Relaxed point defects in Zr3TiO8 (I-42m)

Each is one defect in a periodic cell, named by the atoms that it adds and removes. Nearby atoms may have rearranged, and its site needn't be the most stable one. Unless it was free, the lattice is the bulk crystal's, which may come from another functional.

One interstitial Cd atom (CdO40Ti5Zr15, charge +2), loosely relaxed in r2SCAN:
61
Lattice="7.5622 2.5207 -5.2308 -2.5207 7.5622 -5.2308 7.5622 2.5207 5.2308" pbc="T T T"
O 3.918 9.077 -8.87
Zr 5.029 7.567 -7.992
Zr 7.584 10.136 -7.743
O 3.537 6.661 -6.906
O 6.417 8.632 -6.886
O 1.342 8.597 -6.741
O 6.11 6.171 -6.324
O 3.832 9.041 -6.195
O 8.832 9.13 -6.076
Zr 7.307 7.554 -5.293
Ti 10.069 10.351 -5.265
Ti 5.111 5.049 -5.213
Zr 2.519 7.606 -5.206
Cd 10.08 7.565 -5.182
O 8.788 5.947 -4.458
O 11.367 9.19 -4.457
O 6.256 3.952 -4.297
O -1.204 6.149 -4.287
O 3.838 6.144 -4.344
O 6.143 8.963 -4.256
O 8.931 11.178 -4.115
O 8.7 3.551 -3.651
O 6.354 6.45 -3.725
O 3.643 3.538 -3.611
O 1.4 6.557 -3.607
O 3.576 8.64 -3.612
O 11.553 6.715 -3.521
O 8.615 8.421 -3.519
Zr 2.516 5.043 -2.91
Zr 7.572 5.043 -2.757
Zr 4.983 7.552 -2.616
Zr 7.552 10.007 -2.647
Zr 5.008 2.469 -2.51
Zr 10.082 7.568 -2.287
O 6.171 3.979 -1.665
O 1.073 4.109 -1.725
O 9.076 5.947 -1.684
O 3.962 5.98 -1.722
O 6.134 8.942 -1.633
O 11.265 4.002 -1.507
O 1.354 1.311 -1.069
O 6.499 6.429 -1.095
O 3.69 8.773 -1.062
O 8.761 3.573 -0.971
O 11.46 6.501 -0.91
O 8.714 8.623 -0.907
O 3.761 3.473 -0.841
Zr 5.293 5.053 -0.064
Ti 2.517 2.256 -0.025
Ti 7.562 2.523 -0.042
Zr 10.08 5.005 0.021
Ti 7.485 7.566 0.013
O 8.763 6.468 0.878
O 6.46 3.648 0.969
O 3.673 1.433 1.116
O 6.244 6.164 1.501
O 9.028 3.972 1.615
Zr 5.046 2.602 2.583
Zr 7.613 5.059 2.609
O 6.478 3.653 3.584
Zr 7.562 2.526 5.205

One interstitial Cd atom (CdO40Ti5Zr15), loosely relaxed in r2SCAN:
61
Lattice="7.5622 2.5207 -5.2308 -2.5207 7.5622 -5.2308 7.5622 2.5207 5.2308" pbc="T T T"
Zr 5.027 10.074 -10.436
O 4.074 9.204 -8.704
Zr 5.044 7.489 -8.032
Zr 7.501 10.068 -7.718
O 3.491 6.733 -6.93
O 6.136 8.73 -6.773
O 1.277 8.559 -6.671
O 6.072 6.194 -6.363
O 3.635 9.134 -6.034
O 8.288 9.354 -5.93
Ti 9.965 10.232 -5.374
Zr 7.319 7.589 -5.295
Ti 5.055 10.057 -5.308
Ti 5.127 5.06 -5.23
Cd 10.042 7.693 -5.167
Zr 2.493 7.589 -5.113
O 8.801 5.983 -4.456
O 11.609 9.346 -4.504
O 3.822 6.094 -4.372
O 6.31 4.009 -4.334
O -1.052 6.203 -4.157
O 6.078 8.987 -4.161
O 9.047 11.122 -4.04
O 8.71 3.604 -3.662
O 6.354 6.477 -3.722
O 3.706 3.498 -3.635
O 11.583 6.769 -3.53
O 3.56 8.6 -3.527
O 1.528 6.593 -3.377
O 8.508 8.402 -3.364
Zr 2.608 4.97 -2.814
Zr 7.559 5.045 -2.737
Zr 5.042 7.615 -2.572
Zr 7.534 10.038 -2.626
Zr 4.997 2.382 -2.469
Zr 10.081 7.59 -2.283
O 0.936 4.179 -1.79
O 4.104 6.01 -1.785
O 6.087 4.011 -1.708
O 9.121 5.956 -1.692
O 11.268 4.006 -1.514
O 6.197 8.941 -1.503
O 1.298 1.359 -1.085
O 6.573 6.415 -1.088
O 8.664 3.682 -0.999
O 3.687 8.81 -1.016
O 3.626 3.498 -0.911
O 11.477 6.508 -0.936
O 8.786 8.572 -0.762
Zr 5.256 5.085 -0.065
Ti 2.483 2.255 0.004
Zr 10.135 4.998 0.007
Ti 7.513 7.521 0.079
O 8.851 6.47 0.89
O 6.492 3.66 0.961
O 3.684 1.454 1.134
O 6.349 6.175 1.453
O 9.087 3.993 1.596
Zr 5.05 2.588 2.602
Zr 7.627 5.026 2.601
O 6.467 3.667 3.581

One interstitial Cd atom (CdO40Ti5Zr15, charge +1, atomic moments summing to 0.9 μB), loosely relaxed in r2SCAN:
61
Lattice="7.5622 2.5207 -5.2308 -2.5207 7.5622 -5.2308 7.5622 2.5207 5.2308" pbc="T T T"
O 3.9 9.068 -8.877
Zr 5.019 7.551 -8.014
Zr 7.597 10.136 -7.732
O 3.53 6.666 -6.91
O 6.388 8.646 -6.895
O 1.324 8.605 -6.716
O 6.104 6.187 -6.338
O 3.813 9.042 -6.189
O 8.791 9.111 -6.067
Zr 7.314 7.566 -5.301
Ti 10.076 10.372 -5.253
Ti 5.115 5.049 -5.223
Zr 2.511 7.616 -5.191
Cd 10.081 7.567 -5.182
O 8.748 5.975 -4.465
O 11.41 9.159 -4.458
O 3.826 6.145 -4.354
O 6.264 3.953 -4.304
O -1.212 6.147 -4.29
O 6.143 8.97 -4.255
O 8.892 11.179 -4.08
O 8.713 3.555 -3.654
O 6.336 6.451 -3.736
O 3.654 3.553 -3.61
O 1.391 6.541 -3.604
O 3.597 8.637 -3.616
O 11.557 6.698 -3.506
O 8.611 8.433 -3.501
Zr 2.519 5.042 -2.9
Zr 7.579 5.059 -2.781
Zr 4.986 7.56 -2.603
Zr 7.557 10.029 -2.65
Zr 4.997 2.464 -2.502
Zr 10.084 7.567 -2.299
O 6.196 3.968 -1.676
O 1.074 4.099 -1.741
O 9.081 5.943 -1.689
O 3.96 5.992 -1.736
O 6.171 8.923 -1.628
O 11.278 3.997 -1.486
O 1.309 1.311 -1.085
O 6.505 6.415 -1.105
O 3.735 8.773 -1.081
O 8.777 3.574 -0.965
O 11.444 6.504 -0.902
O 8.728 8.621 -0.898
O 3.799 3.495 -0.84
Ti 7.562 2.522 -0.053
Zr 5.286 5.043 -0.072
Ti 2.517 2.236 -0.016
Zr 10.091 4.994 0.035
Ti 7.482 7.565 0.007
O 8.778 6.467 0.868
O 6.46 3.642 0.969
O 3.712 1.429 1.148
O 6.265 6.165 1.492
O 9.007 3.977 1.612
Zr 5.041 2.581 2.586
Zr 7.612 5.05 2.623
O 6.442 3.676 3.591
Zr 7.56 2.524 5.19
